Relaxed crystal structures

Pt3P4 (R-3m), relaxed in r2SCAN+rVV10:
{"group": "R-3m", "cell": {"a": 3.69, "c": 28.929}, "sites": [["Pt", "3a", 0, 0, 0], ["Pt", "6c", 0, 0, 0.0962], ["P", "6c", 0, 0, 0.2875], ["P", "6c", 0, 0, 0.4628]]}

Pt3P4 (Pca21), relaxed in r2SCAN+rVV10:
{"group": "Pca2_1", "cell": {"a": 5.702, "b": 13.643, "c": 5.723}, "sites": [["Pt", "4a", 0.4996, 0.1048, 0.0073], ["P", "4a", 0.6107, 0.1492, 0.6172], ["P", "4a", 0.3895, 0.059, 0.396], ["Pt", "4a", -0.0055, 0.3096, 0], ["P", "4a", 0.6166, 0.3529, 0.8767], ["P", "4a", 0.3851, 0.2721, 0.1114], ["Pt", "4a", 0.5183, 0.5061, 0.8117]]}

Pt3P4 (Pbca), relaxed in r2SCAN+rVV10:
{"group": "Pbca", "cell": {"a": 5.773, "b": 5.708, "c": 13.879}, "sites": [["Pt", "4a", 0, 0, 0], ["Pt", "8c", 0.4982, 0.8188, 0.1523], ["P", "8c", 0.3758, 0.1996, 0.1032], ["P", "8c", 0.6099, 0.4287, 0.1856]]}

Pt3P4 (P-1), relaxed in r2SCAN+rVV10:
{"group": "P-1", "cell": {"a": 37.681, "b": 5.688, "c": 5.696, "alpha": 89.88, "beta": 93.17, "gamma": 85.86}, "sites": [["Pt", "1a", 0, 0, 0], ["Pt", "1g", 0, 0.5, 0.5], ["P", "2i", 0.0168, 0.602, 0.8959], ["P", "2i", 0.0169, 0.8821, 0.3961], ["Pt", "2i", 0.0762, 0.4635, 0.0279], ["Pt", "2i", 0.0762, 0.9635, 0.5279], ["P", "2i", 0.0594, 0.3617, 0.4117], ["P", "2i", 0.0594, 0.0816, 0.9115], ["P", "2i", 0.0931, 0.5653, 0.6442], ["P", "2i", 0.0931, 0.8453, 0.1444], ["Pt", "2i", 0.1524, 0.9268, 0.0558], ["Pt", "2i", 0.1524, 0.4269, 0.5558], ["P", "2i", 0.1356, 0.3249, 0.1599], ["P", "2i", 0.1356, 0.0448, 0.6597], ["P", "2i", 0.1693, 0.5289, 0.9517], ["P", "2i", 0.1693, 0.8089, 0.4518], ["Pt", "2i", 0.2286, 0.3904, 0.0836], ["Pt", "2i", 0.2286, 0.8903, 0.5836], ["P", "2i", 0.2118, 0.2886, 0.4675], ["P", "2i", 0.2118, 0.0084, 0.9672], ["P", "2i", 0.2454, 0.4922, 0.6999], ["P", "2i", 0.2454, 0.7721, 0.1999], ["Pt", "2i", 0.305, 0.8533, 0.1109], ["Pt", "2i", 0.3049, 0.3532, 0.6112], ["P", "2i", 0.2881, 0.2505, 0.2161], ["P", "2i", 0.288, 0.9721, 0.7159], ["P", "2i", 0.3213, 0.4554, 1.0062], ["P", "2i", 0.3211, 0.7355, 0.5065], ["Pt", "2i", 0.3794, 0.323, 0.1381], ["Pt", "2i", 0.3791, 0.8109, 0.6364], ["P", "2i", 0.3649, 0.2107, 0.5217], ["P", "2i", 0.3653, 0.9381, 1.0201], ["P", "2i", 0.3959, 0.4238, 0.7624], ["P", "2i", 0.3953, 0.6933, 0.2633], ["Pt", "2i", 0.4516, 0.2828, 0.722], ["Pt", "2i", 0.4517, 0.2719, 0.2424], ["Pt", "2i", 0.4516, 0.7751, 0.7258], ["Pt", "2i", 0.4522, 0.7567, 0.2476], ["Pt", "1d", 0.5, 0, 0], ["Pt", "1e", 0.5, 0.5, 0], ["Pt", "1f", 0.5, 0, 0.5]]}

Pt3P4 (P21/c), relaxed in r2SCAN+rVV10:
{"group": "P2_1/c", "cell": {"a": 33.382, "b": 5.675, "c": 5.715, "beta": 88.06}, "sites": [["Pt", "2a", 0, 0, 0], ["P", "4e", 0.0189, 0.6097, 0.8858], ["Pt", "4e", 0.0857, 0.5, -0.0167], ["P", "4e", 0.0668, 0.3903, 0.3765], ["P", "4e", 0.1046, 0.6097, 0.5901], ["Pt", "4e", 0.1713, -0.0002, -0.033], ["P", "4e", 0.1525, 0.3904, 0.0809], ["P", "4e", 0.1902, 0.61, 0.8526], ["Pt", "4e", 0.257, 0.4998, -0.0488], ["P", "4e", 0.2383, 0.3902, 0.3433], ["P", "4e", 0.276, 0.6098, 0.5584], ["Pt", "4e", 0.3417, -0.0014, -0.0595], ["P", "4e", 0.3241, 0.3916, 0.0555], ["P", "4e", 0.3611, 0.6043, 0.8181], ["Pt", "4e", 0.4154, 0.3419, -0.0817], ["Pt", "4e", 0.4223, -0.1616, -0.2127], ["P", "4e", 0.4532, 0.0291, 0.0988], ["Pt", "4e", 0.4992, 0.2836, -0.1283]]}

Pt3P4 (P21/c), relaxed in r2SCAN+rVV10:
{"group": "P2_1/c", "cell": {"a": 33.943, "b": 5.708, "c": 5.693, "beta": 88.96}, "sites": [["Pt", "2a", 0, 0, 0], ["P", "4e", 0.0186, 0.6102, 0.888], ["Pt", "4e", 0.0842, 0.5001, -0.0092], ["P", "4e", 0.0656, 0.3898, 0.3828], ["P", "4e", 0.1028, 0.6103, 0.5988], ["Pt", "4e", 0.1684, 0.0004, -0.0186], ["P", "4e", 0.1499, 0.3899, 0.0935], ["P", "4e", 0.1871, 0.6102, 0.8697], ["Pt", "4e", 0.2529, 0.5012, -0.0274], ["P", "4e", 0.234, 0.3882, 0.3636], ["P", "4e", 0.2705, 0.6088, 0.5803], ["Pt", "4e", 0.3356, -0.0007, -0.0299], ["P", "4e", 0.3198, 0.3893, 0.0806], ["P", "4e", 0.3543, 0.6173, 0.8483], ["P", "4e", 0.4065, 0.4706, 0.4439], ["Pt", "4e", 0.4226, 0.6474, 0.8241], ["Pt", "4e", 0.4418, 0.3111, 0.1363], ["Pt", "4e", 0.4912, 0.6843, 0.1603]]}

Pt3P4 (P21/c), relaxed in r2SCAN+rVV10:
{"group": "P2_1/c", "cell": {"a": 6.967, "b": 6.127, "c": 5.746, "beta": 106.95}, "sites": [["Pt", "2a", 0, 0, 0], ["P", "4e", 0.0679, 0.6226, 0.9088], ["P", "4e", 0.3586, 0.4488, 0.6363], ["Pt", "4e", 0.4307, 0.7094, 0.004]]}

Pt3P4 (P1), relaxed in r2SCAN+rVV10:
{"group": "P1", "cell": {"a": 27.357, "b": 5.677, "c": 5.691, "alpha": 90.03, "beta": 86.88, "gamma": 86.24}, "sites": [["Pt", "1a", 0, 0, 0], ["Pt", "1a", 0.0003, 0.4888, 0.4987], ["P", "1a", 0.9781, 0.3875, 0.1241], ["P", "1a", 0.9755, 0.115, 0.6264], ["P", "1a", 0.02, 0.6027, 0.8825], ["P", "1a", 0.0197, 0.8769, 0.3848], ["Pt", "1a", 0.1028, 0.4643, 0.9737], ["Pt", "1a", 0.1026, 0.9647, 0.4743], ["P", "1a", 0.0802, 0.3619, 0.3686], ["P", "1a", 0.08, 0.0816, 0.8694], ["P", "1a", 0.1259, 0.5681, 0.5791], ["P", "1a", 0.1259, 0.8466, 0.0791], ["Pt", "1a", 0.2078, 0.9313, 0.9472], ["Pt", "1a", 0.2078, 0.4313, 0.447], ["P", "1a", 0.1846, 0.3286, 0.0632], ["P", "1a", 0.1845, 0.0486, 0.5634], ["P", "1a", 0.231, 0.5337, 0.8309], ["P", "1a", 0.2309, 0.8142, 0.3309], ["Pt", "1a", 0.3127, 0.398, 0.9197], ["Pt", "1a", 0.3127, 0.898, 0.4198], ["P", "1a", 0.2894, 0.2955, 0.3156], ["P", "1a", 0.2895, 0.0152, 0.8156], ["P", "1a", 0.3359, 0.5006, 0.5239], ["P", "1a", 0.3359, 0.7808, 0.0239], ["Pt", "1a", 0.4176, 0.8647, 0.8924], ["Pt", "1a", 0.4176, 0.3647, 0.3923], ["P", "1a", 0.3944, 0.2622, 0.0086], ["P", "1a", 0.3944, -0.018, 0.5087], ["P", "1a", 0.4409, 0.4672, 0.7761], ["P", "1a", 0.4409, 0.7475, 0.276], ["Pt", "1a", 0.5225, 0.3315, 0.8649], ["Pt", "1a", 0.5226, 0.8314, 0.3649], ["P", "1a", 0.4994, 0.229, 0.2608], ["P", "1a", 0.4994, 0.9486, 0.7608], ["P", "1a", 0.5457, 0.4341, 0.4689], ["P", "1a", 0.5458, 0.7141, 0.969], ["Pt", "1a", 0.6277, 0.7981, 0.8374], ["Pt", "1a", 0.6276, 0.2982, 0.3371], ["P", "1a", 0.6044, 0.1949, 0.9544], ["P", "1a", 0.6045, 0.9161, 0.4544], ["P", "1a", 0.6502, 0.4009, 0.7205], ["P", "1a", 0.6503, 0.6806, 0.2207], ["Pt", "1a", 0.7301, 0.2731, 0.81], ["Pt", "1a", 0.7302, 0.7611, 0.3111], ["P", "1a", 0.7104, 0.1587, 0.2042], ["P", "1a", 0.7106, 0.8864, 0.7051], ["P", "1a", 0.7526, 0.3731, 0.4238], ["P", "1a", 0.7536, 0.6466, 0.9245], ["Pt", "1a", 0.8307, 0.2542, 0.3634], ["Pt", "1a", 0.8286, 0.7678, 0.3675], ["Pt", "1a", 0.8281, 0.2467, 0.8697], ["Pt", "1a", 0.8296, 0.7607, 0.868], ["Pt", "1a", 0.9026, -0.0256, 1.098], ["Pt", "1a", 0.8996, 0.4889, 1.0956], ["Pt", "1a", 0.901, -0.0202, 0.592], ["Pt", "1a", 0.902, 0.4898, 0.604]]}

Pt3P4 (P1), relaxed in r2SCAN+rVV10:
{"group": "P1", "cell": {"a": 37.586, "b": 5.688, "c": 5.698, "alpha": 90, "beta": 91.49, "gamma": 85.36}, "sites": [["Pt", "1a", 0, 0, 0], ["Pt", "1a", 0, 0.5, 0.5], ["P", "1a", 0.0169, 0.6009, 0.8927], ["P", "1a", 0.9831, 0.399, 0.1073], ["P", "1a", 0.0169, 0.8811, 0.3927], ["P", "1a", 0.9831, 0.119, 0.6073], ["Pt", "1a", 0.0763, 0.4592, 0.013], ["Pt", "1a", 0.9237, 0.5408, 0.9868], ["Pt", "1a", 0.0764, 0.9592, 0.513], ["Pt", "1a", 0.9237, 0.0408, 0.4868], ["P", "1a", 0.0595, 0.3582, 0.3999], ["P", "1a", 0.9405, 0.6417, 0.5999], ["P", "1a", 0.0594, 0.0782, 0.8999], ["P", "1a", 0.9405, 0.9219, 0.0999], ["P", "1a", 0.0932, 0.5601, 0.6261], ["P", "1a", 0.9068, 0.4398, 0.3737], ["P", "1a", 0.0932, 0.8402, 0.1261], ["P", "1a", 0.9067, 0.1598, 0.8737], ["Pt", "1a", 0.1527, 0.9185, 0.0262], ["Pt", "1a", 0.8473, 0.0816, 0.9738], ["Pt", "1a", 0.1527, 0.4185, 0.5262], ["Pt", "1a", 0.8473, 0.5816, 0.4738], ["P", "1a", 0.1358, 0.3175, 0.1335], ["P", "1a", 0.8641, 0.6825, 0.8665], ["P", "1a", 0.1358, 0.0375, 0.6335], ["P", "1a", 0.8641, 0.9627, 0.3665], ["P", "1a", 0.1695, 0.5194, 0.9188], ["P", "1a", 0.8304, 0.4806, 0.0811], ["P", "1a", 0.1696, 0.7996, 0.4189], ["P", "1a", 0.8304, 0.2007, 0.5811], ["Pt", "1a", 0.229, 0.3778, 0.0392], ["Pt", "1a", 0.771, 0.6224, 0.9606], ["Pt", "1a", 0.229, 0.8777, 0.5392], ["Pt", "1a", 0.771, 0.1225, 0.4607], ["P", "1a", 0.2122, 0.2768, 0.4261], ["P", "1a", 0.7878, 0.7233, 0.5736], ["P", "1a", 0.2121, -0.0034, 0.9262], ["P", "1a", 0.7878, 1.0036, 0.0736], ["P", "1a", 0.2459, 0.4788, 0.6519], ["P", "1a", 0.7541, 0.5214, 0.3475], ["P", "1a", 0.2457, 0.7588, 0.1524], ["P", "1a", 0.7541, 0.2416, 0.8477], ["Pt", "1a", 0.3052, 0.8377, 0.0527], ["Pt", "1a", 0.6945, 0.1637, 0.9482], ["Pt", "1a", 0.3057, 0.3379, 0.5522], ["Pt", "1a", 0.6946, 0.6634, 0.4479], ["P", "1a", 0.2885, 0.2356, 0.1613], ["P", "1a", 0.7114, 0.7652, 0.8399], ["P", "1a", 0.2887, 0.9573, 0.6603], ["P", "1a", 0.7113, 0.0437, 0.3398], ["P", "1a", 0.3214, 0.4401, -0.0551], ["P", "1a", 0.6781, 0.5624, 1.0556], ["P", "1a", 0.3222, 0.7191, 0.4449], ["P", "1a", 0.6781, 0.2825, 0.5561], ["Pt", "1a", 0.3794, 0.3038, 0.0655], ["Pt", "1a", 0.6198, 0.6988, 0.936], ["Pt", "1a", 0.3803, 0.7964, 0.5703], ["Pt", "1a", 0.6198, 0.2099, 0.4362], ["P", "1a", 0.3668, 0.1917, 0.4526], ["P", "1a", 0.6343, 0.8095, 0.5491], ["P", "1a", 0.3654, 0.9202, -0.0438], ["P", "1a", 0.6341, 0.0831, 1.0497], ["P", "1a", 0.3951, 0.4112, 0.6929], ["P", "1a", 0.6031, 0.6, 0.313], ["P", "1a", 0.397, 0.6744, 0.1878], ["P", "1a", 0.6033, 0.328, 0.8138], ["Pt", "1a", 0.4477, 0.2952, 0.8474], ["Pt", "1a", 0.5475, 0.7486, 0.3717], ["Pt", "1a", 0.549, 0.7645, 0.8497], ["Pt", "1a", 0.4461, 0.8112, 0.8401], ["Pt", "1a", 0.547, 0.2401, 0.3611], ["Pt", "1a", 0.4471, 0.8047, 0.3302], ["Pt", "1a", 0.5469, 0.2473, 0.8571], ["Pt", "1a", 0.497, 0.0296, 0.0969], ["Pt", "1a", 0.4973, 0.5259, 0.1013], ["Pt", "1a", 0.4949, 0.0275, 0.5849], ["Pt", "1a", 0.495, 0.5219, 0.5948]]}

Pt3P4 (P-1), relaxed in r2SCAN+rVV10:
{"group": "P-1", "cell": {"a": 37.292, "b": 5.699, "c": 5.708, "alpha": 90.05, "beta": 93.78, "gamma": 90.03}, "sites": [["Pt", "1a", 0, 0, 0], ["Pt", "1g", 0, 0.5, 0.5], ["P", "2i", 0.017, 0.6101, 0.8971], ["P", "2i", 0.0169, 0.89, 0.397], ["Pt", "2i", 0.0768, 0.5004, 0.0331], ["Pt", "2i", 0.0768, 0.0004, 0.5331], ["P", "2i", 0.0599, 0.3902, 0.4155], ["P", "2i", 0.0598, 0.1103, 0.9156], ["P", "2i", 0.0937, 0.6105, 0.6507], ["P", "2i", 0.0937, 0.8904, 0.1506], ["Pt", "2i", 0.1536, 0.0007, 0.0662], ["Pt", "2i", 0.1536, 0.5008, 0.5662], ["P", "2i", 0.1367, 0.3906, 0.1691], ["P", "2i", 0.1367, 0.1108, 0.6692], ["P", "2i", 0.1705, 0.6108, 0.9633], ["P", "2i", 0.1705, 0.8908, 0.4633], ["Pt", "2i", 0.2304, 0.5013, 0.0991], ["Pt", "2i", 0.2304, 0.0009, 0.5991], ["P", "2i", 0.2135, 0.3911, 0.4818], ["P", "2i", 0.2135, 0.1109, 0.9819], ["P", "2i", 0.2473, 0.6117, 0.717], ["P", "2i", 0.2472, 0.8908, 0.2171], ["Pt", "2i", 0.307, 0, 0.1329], ["Pt", "2i", 0.3072, 0.5038, 0.6329], ["P", "2i", 0.2903, 0.392, 0.235], ["P", "2i", 0.2903, 0.1113, 0.7347], ["P", "2i", 0.3247, 0.6105, 0.0284], ["P", "2i", 0.3249, 0.8933, 0.5284], ["Pt", "2i", 0.3828, 0.4864, 0.1526], ["Pt", "2i", 0.3832, 0.0174, 0.6558], ["P", "2i", 0.3663, 0.404, 0.5357], ["P", "2i", 0.3658, 0.1007, 0.0356], ["P", "2i", 0.4055, 0.5441, 0.7964], ["P", "2i", 0.4053, 0.9704, 0.2944], ["Pt", "2i", 0.4513, 0.7759, 0.7395], ["Pt", "2i", 0.4503, 0.7366, 0.2294], ["Pt", "2i", 0.4476, 0.2562, 0.7414], ["Pt", "2i", 0.4475, 0.2491, 0.2343], ["Pt", "1e", 0.5, 0.5, 0], ["Pt", "1f", 0.5, 0, 0.5], ["Pt", "1h", 0.5, 0.5, 0.5]]}

Pt3P4 (Pc), relaxed in r2SCAN+rVV10:
{"group": "Pc", "cell": {"a": 33.627, "b": 5.688, "c": 5.713, "beta": 89.35}, "sites": [["Pt", "2a", 0, 0.75, 0], ["P", "2a", 0.0187, 0.3598, 0.8884], ["Pt", "2a", 0.085, 0.2501, 0.9942], ["P", "2a", 0.0662, 0.1401, 0.3851], ["P", "2a", 0.1037, 0.3599, 0.6034], ["Pt", "2a", 0.17, 0.7505, 0.9885], ["P", "2a", 0.1512, 0.1403, 0.1003], ["P", "2a", 0.1888, 0.3598, 0.8773], ["Pt", "2a", 0.2552, 0.2514, 0.9836], ["P", "2a", 0.2361, 0.1383, 0.3734], ["P", "2a", 0.2729, 0.3583, 0.5924], ["Pt", "2a", 0.3386, 0.7498, 0.9864], ["P", "2a", 0.3227, 0.1403, 0.0962], ["P", "2a", 0.3577, 0.3676, 0.8647], ["P", "2a", 0.4101, 0.2184, 0.4663], ["Pt", "2a", 0.427, 0.3986, 0.8327], ["Pt", "2a", 0.4457, 0.0713, 0.1594], ["Pt", "2a", 0.4985, 0.4838, 0.1395], ["Pt", "2a", 0.5146, 0.069, 0.8735], ["P", "2a", 0.5416, 0.7053, 0.9012], ["Pt", "2a", 0.5859, 0.8786, 0.1578], ["Pt", "2a", 0.5817, 0.3812, 0.0807], ["P", "2a", 0.6409, 0.1492, 0.1444], ["P", "2a", 0.6781, 0.3594, 0.9081], ["Pt", "2a", 0.6619, 0.753, 0.0203], ["P", "2a", 0.7263, 0.1411, 0.4062], ["P", "2a", 0.7636, 0.3604, 0.6264], ["Pt", "2a", 0.7449, 0.2499, 0.0169], ["P", "2a", 0.8113, 0.14, 0.1227], ["P", "2a", 0.8487, 0.3598, 0.8996], ["Pt", "2a", 0.83, 0.7502, 0.0111], ["P", "2a", 0.8962, 0.14, 0.3964], ["P", "2a", 0.9337, 0.3598, 0.6146], ["Pt", "2a", 0.915, 0.25, 0.0055], ["P", "2a", 0.9812, 0.1401, 0.1117]]}

Pt3P4 (Cc), relaxed in r2SCAN+rVV10:
{"group": "Cc", "cell": {"a": 67.472, "b": 5.701, "c": 5.706, "beta": 94.41}, "sites": [["Pt", "4a", 0, 0.75, 0], ["P", "4a", 0.0093, 0.36, 0.8983], ["Pt", "4a", 0.0425, 0.25, 0.0384], ["P", "4a", 0.0331, 0.1398, 0.4197], ["P", "4a", 0.0518, 0.3601, 0.6572], ["Pt", "4a", 0.0849, 0.7505, 0.0771], ["P", "4a", 0.0756, 0.14, 0.1789], ["P", "4a", 0.0944, 0.36, 0.9758], ["Pt", "4a", 0.1276, 0.2513, 0.1166], ["P", "4a", 0.118, 0.1381, 0.4965], ["P", "4a", 0.1364, 0.3586, 0.7343], ["Pt", "4a", 0.1692, 0.7501, 0.1629], ["P", "4a", 0.1613, 0.1401, 0.2643], ["P", "4a", 0.1787, 0.3678, 0.0513], ["P", "4a", 0.2051, 0.2159, 0.6818], ["Pt", "4a", 0.2132, 0.3998, 0.0554], ["Pt", "4a", 0.2229, 0.0748, 0.3913], ["Pt", "4a", 0.2488, 0.4842, 0.3975], ["Pt", "4a", 0.2574, 0.0713, 0.1382], ["P", "4a", 0.2709, 0.7085, 0.1898], ["Pt", "4a", 0.2934, 0.8884, 0.4426], ["Pt", "4a", 0.2886, 0.3657, 0.3619], ["P", "4a", 0.8219, 0.1313, 0.9581], ["P", "4a", 0.8388, 0.3611, 0.7412], ["Pt", "4a", 0.831, 0.7519, 0.8455], ["P", "4a", 0.8634, 0.1388, 0.2642], ["P", "4a", 0.8819, 0.3607, 0.5029], ["Pt", "4a", 0.8725, 0.2499, 0.8832], ["P", "4a", 0.9057, 0.1399, 0.0242], ["P", "4a", 0.9244, 0.36, 0.821], ["Pt", "4a", 0.9151, 0.7501, 0.9225], ["P", "4a", 0.9481, 0.1398, 0.3424], ["P", "4a", 0.9669, 0.36, 0.5799], ["Pt", "4a", 0.9575, 0.2499, 0.9612], ["P", "4a", 0.9906, 0.1398, 0.1017]]}

Pt17P22 (C2/c), no spin, relaxed in r2SCAN+rVV10:
{"group": "C2/c", "cell": {"a": 75.648, "b": 5.682, "c": 5.691, "beta": 93.08}, "sites": [["Pt", "4a", 0, 0, 0], ["Pt", "4b", 0, 0.5, 0], ["Pt", "4c", 0.25, 0.25, 0], ["Pt", "8f", 0.0255, 0.2385, 0.2664], ["Pt", "8f", 0.0255, 0.2504, 0.769], ["Pt", "8f", 0.0615, 0.2554, 0.3667], ["Pt", "8f", 0.0985, 0.25, 0.8927], ["Pt", "8f", 0.1364, 0.25, 0.4192], ["Pt", "8f", 0.1743, 0.25, 0.9461], ["Pt", "8f", 0.2121, 0.25, 0.473], ["P", "8f", 0.0533, 0.364, 0.7417], ["P", "8f", 0.0686, 0.1366, 0.9829], ["P", "8f", 0.0903, 0.36, 0.4974], ["P", "8f", 0.1069, 0.1393, 0.2875], ["P", "8f", 0.128, 0.3601, 0.8031], ["P", "8f", 0.1448, 0.1402, 0.0352], ["P", "8f", 0.1659, 0.3599, 0.5503], ["P", "8f", 0.1826, 0.1401, 0.3419], ["P", "8f", 0.2038, 0.3599, 0.8569], ["P", "8f", 0.2205, 0.1401, 0.0891], ["P", "8f", 0.2416, 0.3599, 0.6042]]}

Pt3P4 (P1), relaxed in r2SCAN+rVV10:
{"group": "P1", "cell": {"a": 5.705, "b": 5.708, "c": 33.857, "alpha": 86.48, "beta": 85.94, "gamma": 90}, "sites": [["Pt", "1a", 0, 0, 0], ["Pt", "1a", 0.0023, 0.4865, 0.3421], ["Pt", "1a", 0.035, 0.5309, 0.9153], ["Pt", "1a", 0.0634, 0.2094, 0.2743], ["Pt", "1a", 0.0706, 0.0616, 0.8305], ["Pt", "1a", 0.1063, 0.5927, 0.7458], ["Pt", "1a", 0.142, 0.1237, 0.661], ["Pt", "1a", 0.1783, 0.655, 0.5762], ["Pt", "1a", 0.2043, 0.9841, 0.3449], ["Pt", "1a", 0.2087, 0.7145, 0.2741], ["Pt", "1a", 0.2215, 0.1882, 0.4939], ["Pt", "1a", 0.3319, 0.6324, 0.4092], ["Pt", "1a", 0.3428, 0.1051, 0.417], ["Pt", "1a", 0.4294, 0.43, 0.1683], ["Pt", "1a", 0.4652, 0.9685, 0.085], ["Pt", "1a", 0.499, 0.5, 0], ["Pt", "1a", 0.5351, 0.0309, 0.9153], ["Pt", "1a", 0.5448, 0.0428, 0.2558], ["Pt", "1a", 0.552, 0.6683, 0.3286], ["Pt", "1a", 0.5706, 0.5616, 0.8305], ["Pt", "1a", 0.6061, 0.0927, 0.7457], ["Pt", "1a", 0.6418, 0.6235, 0.661], ["Pt", "1a", 0.6709, 0.1632, 0.3289], ["Pt", "1a", 0.6775, 0.1545, 0.5759], ["Pt", "1a", 0.714, 0.684, 0.4932], ["Pt", "1a", 0.743, 0.5413, 0.2559], ["Pt", "1a", 0.8313, 0.596, 0.417], ["Pt", "1a", 0.8537, 0.1209, 0.4125], ["Pt", "1a", 0.9286, 0.9299, 0.1682], ["Pt", "1a", 0.9627, 0.4684, 0.085], ["P", "1a", 0.0241, 0.7269, 0.6796], ["P", "1a", 0.0459, 0.327, 0.1523], ["P", "1a", 0.0588, 0.0368, 0.5948], ["P", "1a", 0.0837, 0.0868, 0.066], ["P", "1a", 0.0981, 0.7914, 0.5092], ["P", "1a", 0.1174, 0.3964, 0.9813], ["P", "1a", 0.1531, 0.1479, 0.8965], ["P", "1a", 0.1887, 0.4582, 0.8118], ["P", "1a", 0.2243, 0.2098, 0.727], ["P", "1a", 0.2601, 0.5204, 0.6423], ["P", "1a", 0.2948, 0.2731, 0.5581], ["P", "1a", 0.3254, 0.8269, 0.1524], ["P", "1a", 0.3421, 0.5726, 0.4751], ["P", "1a", 0.3543, 0.3508, 0.3605], ["P", "1a", 0.36, 0.5868, 0.066], ["P", "1a", 0.3675, 0.4187, 0.2396], ["P", "1a", 0.3973, 0.8964, 0.9813], ["P", "1a", 0.4327, 0.6479, 0.8965], ["P", "1a", 0.4683, 0.9582, 0.8117], ["P", "1a", 0.5039, 0.7098, 0.727], ["P", "1a", 0.539, 0.0437, 0.1871], ["P", "1a", 0.5396, 0.0203, 0.6422], ["P", "1a", 0.5652, 0.3524, 0.1026], ["P", "1a", 0.5757, 0.7724, 0.5577], ["P", "1a", 0.6016, 0.1029, 0.0188], ["P", "1a", 0.6201, 0.0679, 0.4708], ["P", "1a", 0.6373, 0.4139, 0.9339], ["P", "1a", 0.6728, 0.1649, 0.8491], ["P", "1a", 0.7084, 0.4758, 0.7644], ["P", "1a", 0.7439, 0.2269, 0.6796], ["P", "1a", 0.7806, 0.5373, 0.5947], ["P", "1a", 0.8037, 0.5434, 0.187], ["P", "1a", 0.8187, 0.2881, 0.5087], ["P", "1a", 0.8367, 0.8468, 0.3632], ["P", "1a", 0.8479, 0.8523, 0.1025], ["P", "1a", 0.8816, 0.6029, 0.0187], ["P", "1a", 0.9171, 0.9139, 0.9339], ["P", "1a", 0.9317, 0.9168, 0.2392], ["P", "1a", 0.9528, 0.6649, 0.8491], ["P", "1a", 0.9883, 0.9757, 0.7644]]}

Pt3P4 (Cc), relaxed in r2SCAN+rVV10:
{"group": "Cc", "cell": {"a": 40.846, "b": 5.717, "c": 5.671, "beta": 96.69}, "sites": [["Pt", "4a", 0, 0.0573, 0], ["Pt", "4a", 0.0212, 0.3856, 0.343], ["Pt", "4a", 0.0915, 0.2501, 0.8918], ["Pt", "4a", 0.1612, 0.2503, 0.4517], ["Pt", "4a", 0.2318, 0.2499, 0.0108], ["Pt", "4a", 0.3023, 0.2504, 0.5701], ["Pt", "4a", 0.373, 0.2461, 0.1303], ["Pt", "4a", 0.4414, 0.2788, 0.6888], ["Pt", "4a", 0.468, 0.1438, 0.1392], ["P", "4a", 0.0326, 0.2248, 0.7345], ["P", "4a", 0.0761, 0.3615, 0.2699], ["P", "4a", 0.106, 0.1384, 0.5169], ["P", "4a", 0.1459, 0.3592, 0.0484], ["P", "4a", 0.1769, 0.1388, 0.8548], ["P", "4a", 0.2163, 0.3605, 0.3881], ["P", "4a", 0.2474, 0.1396, 0.6335], ["P", "4a", 0.2868, 0.3599, 0.1663], ["P", "4a", 0.3179, 0.1385, 0.9732], ["P", "4a", 0.3572, 0.3622, 0.5076], ["P", "4a", 0.3893, 0.1465, 0.7543], ["P", "4a", 0.428, 0.3431, 0.2835]]}

Pt3P4 (P21/c), no spin, relaxed in r2SCAN+rVV10:
{"group": "P2_1/c", "cell": {"a": 20.417, "b": 5.729, "c": 5.695, "beta": 84.62}, "sites": [["Pt", "2a", 0, 0, 0], ["P", "4e", 0.0311, 0.6104, 0.88], ["Pt", "4e", 0.1409, 0.5013, 0.9527], ["P", "4e", 0.1094, 0.3878, 0.3522], ["P", "4e", 0.1701, 0.6089, 0.5521], ["Pt", "4e", 0.2787, 0.0007, 0.9129], ["P", "4e", 0.2528, 0.3895, 0.0303], ["P", "4e", 0.3094, 0.6195, 0.7814], ["P", "4e", 0.3982, 0.4694, 0.361], ["Pt", "4e", 0.4232, 0.6496, 0.7362], ["Pt", "4e", 0.459, 0.3077, 0.0412]]}
